Relaxed structures: P63/mmc InGaO3(0001) on Pnma LaInO3(110)

6 cells of InGaO3(0001) on 1 of LaInO3(110), with [01-10] along [001]; the film is strained by +1.8% and −0.5% in the plane and −0.5% along its normal. The learned potential PET-MAD placed the film on the substrate, for up to three pairs of terminations. DFT then relaxed up to 6 Å on each side of the interface, with the rest of the substrate held and the rest of the film rigid, and the same atoms of each slab alone.

The strained slab of P63/mmc InGaO3(0001) alone (18 Ga, 18 In and 54 O atoms), relaxed in r2SCAN+rVV10:
90
Lattice="5.7234 0 0 0 10.1474 0 0 0 33.6" pbc="T T F"
O 0.731 1.727 7.278
O 0.731 5.11 7.278
O 0.73 8.492 7.278
Ga 0.676 0.036 7.941
Ga 0.676 3.418 7.941
Ga 0.676 6.801 7.941
O 0.315 0.036 9.718
O 0.315 3.419 9.718
O 0.315 6.801 9.718
O 3.09 1.728 9.8
O 3.09 5.11 9.8
O 3.09 8.492 9.8
In 4.036 0.036 10.75
In 4.036 3.419 10.75
In 4.036 6.801 10.75
In 1.261 1.728 10.906
In 1.261 5.11 10.907
In 1.261 8.492 10.907
O 5.049 1.728 11.826
O 5.049 5.11 11.827
O 5.049 8.492 11.827
O 2.156 0.036 11.897
O 2.156 3.419 11.897
O 2.156 6.801 11.897
Ga 2.197 0.037 13.81
O 4.12 0.037 13.81
O 1.258 1.729 13.81
Ga 5.059 1.729 13.81
Ga 2.197 3.42 13.81
O 4.12 3.42 13.81
O 1.258 5.111 13.81
Ga 5.059 5.111 13.81
Ga 2.197 6.802 13.81
O 4.12 6.802 13.81
O 1.258 8.494 13.81
Ga 5.059 8.494 13.81
O 2.179 0.036 15.759
O 5.041 1.727 15.759
O 2.179 3.418 15.759
O 5.041 5.11 15.759
O 2.179 6.801 15.759
O 5.041 8.492 15.759
In 4.095 0.036 16.8
In 1.233 1.727 16.8
In 4.095 3.418 16.8
In 1.233 5.109 16.8
In 4.095 6.8 16.8
In 1.233 8.492 16.8
O 0.286 0.035 17.842
O 3.147 1.726 17.842
O 0.286 3.417 17.842
O 3.147 5.108 17.842
O 0.286 6.8 17.842
O 3.147 8.491 17.842
Ga 0.269 0.036 19.792
O 4.069 0.035 19.793
O 1.208 1.727 19.793
Ga 3.13 1.727 19.792
Ga 0.269 3.419 19.792
O 4.069 3.418 19.793
O 1.208 5.109 19.793
Ga 3.13 5.11 19.792
Ga 0.269 6.801 19.792
O 4.069 6.8 19.793
O 1.208 8.492 19.793
Ga 3.13 8.492 19.792
O 3.169 1.727 21.707
O 3.169 5.11 21.707
O 3.169 8.492 21.707
O 0.271 0.035 21.776
O 0.271 3.417 21.776
O 0.271 6.8 21.776
In 4.06 0.035 22.702
In 4.06 3.418 22.702
In 4.06 6.8 22.702
In 1.286 1.727 22.851
In 1.286 5.11 22.851
In 1.286 8.492 22.851
O 2.227 0.037 23.796
O 2.227 3.419 23.796
O 2.227 6.802 23.796
O 5.007 1.727 23.89
O 5.007 5.11 23.89
O 5.007 8.492 23.89
Ga 4.673 1.727 25.678
Ga 4.673 5.11 25.678
Ga 4.673 8.492 25.678
O 4.613 0.036 26.348
O 4.613 3.418 26.348
O 4.613 6.801 26.348

The interface (18 Ga, 34 In, 16 La and 102 O atoms), relaxed in r2SCAN+rVV10:
170
Lattice="5.7234 0 0 0 10.1474 0 0 0 51.84" pbc="T T F"
La 5.609 0.498 6.779
O 0.737 8.513 6.95
O 3.375 0.249 7.053
O 4.89 2.654 7.385
In 2.994 2.065 8.111
In 0.007 7.11 8.153
O 1.124 0.946 8.69
La 2.651 9.033 8.915
O 2.217 3.757 8.996
O 4.752 5.682 9.199
La 5.673 3.448 9.437
O 1.713 6.885 9.366
O 4.955 8.644 9.442
O 3.942 1.289 9.845
In 2.879 5.358 10.286
In 5.693 0.265 10.484
O 1.721 9.359 11.084
O 0.633 2.089 11.415
La 0.08 7.17 11.391
O 4.004 3.936 11.523
O 1.165 5.04 11.646
O 3.497 6.851 11.814
La 2.934 1.807 11.906
O 4.604 9.766 12.196
In 0 3.621 12.804
In 2.862 8.694 12.804
O 1.121 7.602 13.47
O 2.208 0.373 13.789
La 2.772 5.474 13.75
O 4.603 2.17 13.966
O 1.741 3.333 14.051
O 5.069 5.13 14.228
La 5.634 0.028 14.266
O 3.982 8.048 14.547
In 2.862 1.882 15.212
In 0 6.955 15.212
O 1.741 5.863 15.878
La 0.089 3.735 16.159
O 0.654 8.781 16.197
O 3.982 0.431 16.374
O 1.121 1.594 16.459
O 3.516 3.391 16.636
La 2.951 8.437 16.674
O 4.603 6.309 16.955
In 0 0.143 17.62
In 2.862 5.217 17.62
O 1.121 4.124 18.286
La 2.772 1.997 18.567
O 2.208 7.042 18.605
O 4.603 8.839 18.782
O 1.741 10.002 18.867
O 5.069 1.652 19.044
La 5.634 6.698 19.082
O 3.982 4.57 19.363
In 0 3.478 20.029
In 2.862 8.551 20.029
O 1.703 2.354 20.727
La 0.11 0.221 20.985
O 0.588 5.286 21.061
O 3.983 7.161 21.23
O 1.105 8.228 21.236
O 3.528 10.085 21.418
La 2.923 5.001 21.473
O 4.561 2.827 21.715
In 2.885 1.744 22.432
In 5.687 6.823 22.554
O 1.297 0.529 23.14
La 2.863 8.61 23.274
O 2.175 3.546 23.453
O 4.443 5.329 23.481
O 1.813 6.488 23.499
La 5.58 3.31 23.762
O 5.125 8.479 23.803
O 4.218 1.243 24.145
In 2.641 5.156 24.805
In 0.267 10.056 24.866
O 2.34 9.271 25.61
O 0.878 1.863 25.724
O 3.899 3.838 25.945
O 3.769 6.688 26.047
O 0.732 4.651 26.145
La 3.199 1.475 26.161
Ga 3.668 8.43 26.615
O 4.865 9.875 26.623
Ga 4.817 5.334 26.652
Ga 0.45 2.979 27.057
O 4.791 2.126 28.158
O 1.707 0.233 28.432
O 1.576 3.382 28.492
O 4.5 5.181 28.493
O 1.471 6.918 28.525
O 4.181 8.373 28.461
In 5.362 0.08 28.969
In 2.458 5.252 29.355
In 5.357 6.91 29.602
In 2.41 8.586 29.601
In 2.408 1.768 29.735
In 5.328 3.512 29.775
O 3.556 0.155 30.481
O 3.361 3.52 30.541
O 0.487 8.68 30.516
O 0.482 1.773 30.584
O 0.603 5.181 30.579
O 3.426 6.839 30.579
Ga 3.438 0.127 32.492
O 5.361 0.127 32.492
Ga 0.576 1.818 32.492
O 2.499 1.818 32.492
Ga 3.438 3.51 32.492
O 5.361 3.51 32.492
Ga 0.576 5.201 32.492
O 2.499 5.201 32.492
Ga 3.438 6.892 32.492
O 5.361 6.892 32.492
Ga 0.576 8.583 32.492
O 2.499 8.583 32.492
O 3.42 0.126 34.442
O 0.558 1.817 34.442
O 3.42 3.508 34.442
O 0.558 5.199 34.442
O 3.42 6.891 34.442
O 0.558 8.582 34.442
In 5.335 0.125 35.483
In 2.473 1.817 35.483
In 5.335 3.508 35.483
In 2.473 5.199 35.483
In 5.335 6.89 35.483
In 2.473 8.582 35.483
O 1.526 0.124 36.525
O 4.388 1.815 36.525
O 1.526 3.507 36.525
O 4.388 5.198 36.525
O 1.526 6.889 36.525
O 4.388 8.581 36.525
Ga 1.509 0.126 38.475
O 5.31 0.125 38.475
O 2.448 1.816 38.475
Ga 4.371 1.817 38.475
Ga 1.509 3.508 38.475
O 5.31 3.508 38.475
O 2.448 5.199 38.475
Ga 4.371 5.199 38.475
Ga 1.509 6.891 38.475
O 5.31 6.89 38.475
O 2.448 8.581 38.475
Ga 4.371 8.582 38.475
O 1.548 0.126 40.39
O 1.548 3.508 40.39
O 1.548 6.891 40.39
O 4.373 1.816 40.459
O 4.373 5.198 40.459
O 4.373 8.581 40.459
In 2.439 1.816 41.384
In 2.439 5.199 41.384
In 2.439 8.581 41.384
In 5.388 0.126 41.534
In 5.388 3.508 41.534
In 5.388 6.891 41.534
O 0.606 1.818 42.479
O 0.606 5.2 42.479
O 0.606 8.583 42.479
O 3.386 0.126 42.572
O 3.386 3.508 42.572
O 3.386 6.891 42.572
Ga 3.052 0.126 44.361
Ga 3.052 3.508 44.361
Ga 3.052 6.891 44.361
O 2.992 1.817 45.03
O 2.992 5.199 45.03
O 2.992 8.582 45.03
